Relaxed structures: P63/mcm Hf5Al3N(10-10) on F-43m ThNiSn(110)

2 cells of Hf5Al3N(10-10) on 3 of ThNiSn(110), with [1-210] along [1-1-2]; the film is strained by +0.7% and −0.2% in the plane and +0.0% along its normal. The learned potential PET-MAD placed the film on the substrate, for up to three pairs of terminations. DFT then relaxed up to 6 Å on each side of the interface, with the rest of the substrate held and the rest of the film rigid, and the same atoms of each slab alone.

The interface (24 Al, 40 Hf, 8 N, 30 Ni, 30 Sn and 30 Th atoms), relaxed in r2SCAN+rVV10:
162
Lattice="4.6261 6.5422 0 -9.2521 6.5422 0 0 0 50.4" pbc="T T F"
Sn -6.945 6.664 7.496
Sn -2.319 6.664 7.496
Sn 2.307 6.664 7.496
Th -2.319 3.347 7.61
Th 2.307 3.347 7.61
Th -2.319 9.889 7.61
Ni -0.005 1.612 7.752
Ni -4.631 8.154 7.752
Ni -0.005 8.154 7.752
Th -0.003 0.032 9.826
Ni -2.317 4.887 9.849
Ni 2.309 4.887 9.849
Th -4.629 6.574 9.826
Th -0.003 6.575 9.826
Ni -2.317 11.429 9.849
Sn -4.626 3.307 9.864
Sn 0 3.307 9.864
Sn -4.626 9.849 9.864
Ni 0 1.636 12.172
Th -2.313 3.271 12.172
Th 2.313 3.271 12.172
Sn -6.939 6.542 12.172
Sn -2.313 6.542 12.172
Sn 2.313 6.542 12.172
Ni -4.626 8.178 12.172
Ni 0 8.178 12.172
Th -2.313 9.813 12.172
Th 0 0 14.485
Sn -4.626 3.271 14.485
Sn 0 3.271 14.485
Ni -6.939 4.907 14.485
Ni -2.313 4.907 14.485
Ni 2.313 4.907 14.485
Th -4.626 6.542 14.485
Th 0 6.542 14.485
Sn -4.626 9.813 14.485
Ni 0 1.636 16.798
Th -2.313 3.271 16.798
Th 2.313 3.271 16.798
Sn -6.939 6.542 16.798
Sn -2.313 6.542 16.798
Sn 2.313 6.542 16.798
Ni -4.626 8.178 16.798
Ni 0 8.178 16.798
Th -2.313 9.813 16.798
Th 0 0 19.111
Sn -4.626 3.271 19.111
Sn 0 3.271 19.111
Ni -6.939 4.907 19.111
Ni -2.313 4.907 19.111
Ni 2.313 4.907 19.111
Th -4.626 6.542 19.111
Th 0 6.542 19.111
Sn -4.626 9.813 19.111
Ni 0 1.636 21.424
Th -2.313 3.271 21.424
Th 2.313 3.271 21.424
Sn -6.939 6.542 21.424
Sn -2.313 6.542 21.424
Sn 2.313 6.542 21.424
Ni -4.626 8.178 21.424
Ni 0 8.178 21.424
Th -2.313 9.813 21.424
Th 0 0 23.737
Sn -4.626 3.271 23.737
Sn 0 3.271 23.737
Ni -6.939 4.907 23.737
Ni -2.313 4.907 23.737
Ni 2.313 4.907 23.737
Th -4.626 6.542 23.737
Th 0 6.542 23.737
Sn -4.626 9.813 23.737
Ni -0.023 1.651 25.971
Sn -6.953 6.533 26.001
Sn -2.312 6.553 26.036
Sn 2.331 6.553 25.995
Ni -4.649 8.205 26
Ni 0.048 8.195 25.985
Th -2.286 9.796 26.045
Th -2.331 3.308 26.138
Th 2.294 3.283 26.051
Th 0.003 0.13 28.25
Th -4.657 6.536 28.264
Th 0.059 6.6 28.265
Ni -2.419 11.423 28.302
Ni 2.471 5.077 28.374
Sn -4.638 9.795 28.373
Sn -4.651 3.358 28.538
Sn -0.01 3.374 28.503
Ni -2.311 4.827 28.857
Al -2.175 2.641 30.105
Al 2.124 3.595 30.197
Al -6.863 6.139 30.339
Al -2.378 6.898 30.283
Hf -2.371 9.762 30.435
Hf 2.237 6.436 30.881
Hf -4.684 11.421 30.883
Hf -0.014 8.197 31.057
Hf 0.532 1.659 31.521
Hf -0.685 4.828 31.503
Hf -3.996 4.931 31.486
Hf -5.256 8.071 31.528
Hf -2.262 2.555 33.013
N -0.054 3.231 33.048
Hf 2.159 3.881 33.015
N -4.663 6.514 33.049
Al -3.824 9.939 33.039
N -2.368 4.849 33.051
Hf -6.869 5.881 33.099
Al 3.869 6.326 33.137
Hf -2.462 7.159 33.086
N -6.978 8.147 33.083
Al -0.937 9.703 33.067
Al 0.672 6.625 33.166
Hf 0.581 1.698 34.649
Hf -0.705 4.765 34.64
Hf -4.045 4.95 34.628
Hf -5.3 8.089 34.643
Hf 2.264 6.509 35.389
Hf -0.05 8.144 35.393
Hf -2.362 9.78 35.389
Hf -4.676 11.415 35.393
Al -2.137 2.732 35.883
Al 2.036 3.741 35.882
Al -6.763 6.003 35.883
Al -2.591 7.013 35.882
Al -0.277 0.472 37.218
Al -4.903 3.743 37.218
Al 0.177 6.004 37.22
Al -4.449 9.275 37.22
Hf -0.05 3.236 37.712
Hf -2.362 4.871 37.707
Hf -4.676 6.507 37.712
Hf -6.989 8.142 37.707
Hf 2.9 4.951 38.438
Hf 1.629 8.065 38.441
Hf -1.726 8.223 38.438
Hf -2.997 11.337 38.441
Hf -0.162 0.625 40.042
Al 1.555 3.043 40.021
Al -1.653 3.428 40.022
Hf -4.788 3.896 40.042
Hf 0.06 5.841 40.045
Al -3.071 6.314 40.021
N 2.261 6.507 40.011
Al -6.279 6.699 40.022
N -0.051 8.143 40.009
Hf -4.566 9.112 40.045
N -2.365 9.778 40.011
N -4.677 11.414 40.009
Hf 2.888 4.943 41.547
Hf 1.633 8.075 41.548
Hf -1.738 8.214 41.547
Hf -2.993 11.346 41.548
Hf -0.042 3.251 42.343
Hf -2.371 4.865 42.347
Hf -4.668 6.522 42.343
Hf -6.997 8.137 42.347
Al -0.326 0.432 42.932
Al -4.952 3.703 42.932
Al 0.192 6.071 42.935
Al -4.434 9.342 42.935

The strained slab of P63/mcm Hf5Al3N(10-10) alone (24 Al, 40 Hf and 8 N atoms), relaxed in r2SCAN+rVV10:
72
Lattice="4.6261 6.5422 0 -9.2521 6.5422 0 0 0 25.92" pbc="T T F"
Al -2.147 2.769 6.593
Al 2.02 3.754 6.594
Al -6.77 6.038 6.593
Al -2.609 7.025 6.593
Hf 2.29 6.535 7.196
Hf -0.053 8.128 7.193
Hf -2.337 9.805 7.198
Hf -4.677 11.401 7.192
Hf 0.588 1.674 7.935
Hf -0.665 4.81 7.936
Hf -4.038 4.946 7.936
Hf -5.291 8.081 7.937
Hf -2.236 2.578 9.471
N -0.038 3.24 9.466
Hf 2.167 3.901 9.473
N -2.349 4.878 9.467
Hf -6.864 5.849 9.472
Al 3.885 6.323 9.497
N -4.664 6.511 9.467
Al 0.675 6.696 9.498
Hf -2.459 7.173 9.472
N -6.975 8.149 9.467
Al -0.74 9.594 9.498
Al -3.952 9.968 9.498
Hf 0.603 1.686 11.058
Hf -0.671 4.793 11.058
Hf -4.023 4.957 11.058
Hf -5.297 8.063 11.058
Hf 2.278 6.512 11.799
Hf -0.035 8.148 11.803
Hf -2.348 9.783 11.799
Hf -4.661 11.419 11.803
Al -2.123 2.736 12.293
Al 2.05 3.745 12.292
Al -6.749 6.007 12.293
Al -2.576 7.016 12.292
Al -0.263 0.475 13.628
Al -4.889 3.746 13.628
Al 0.191 6.008 13.629
Al -4.435 9.279 13.629
Hf -0.036 3.24 14.122
Hf -2.348 4.875 14.117
Hf -4.662 6.511 14.122
Hf -6.974 8.146 14.117
Hf 2.914 4.955 14.848
Hf -1.712 8.226 14.848
Hf 1.643 8.069 14.851
Hf -2.983 11.34 14.851
Al 1.569 3.046 16.431
Al -1.639 3.431 16.432
Al -3.057 6.317 16.431
N 2.276 6.51 16.421
Al -6.265 6.702 16.432
N -0.037 8.146 16.419
N -2.35 9.782 16.421
N -4.663 11.417 16.419
Hf -0.147 0.628 16.451
Hf -4.774 3.9 16.451
Hf 0.074 5.845 16.455
Hf -4.552 9.116 16.455
Hf 2.902 4.946 17.957
Hf 1.648 8.079 17.957
Hf -1.724 8.217 17.957
Hf -2.979 11.35 17.957
Hf -0.028 3.255 18.752
Hf -2.357 4.869 18.757
Hf -4.654 6.526 18.752
Hf -6.983 8.14 18.757
Al -0.311 0.435 19.342
Al -4.937 3.706 19.342
Al 0.206 6.074 19.345
Al -4.42 9.346 19.345
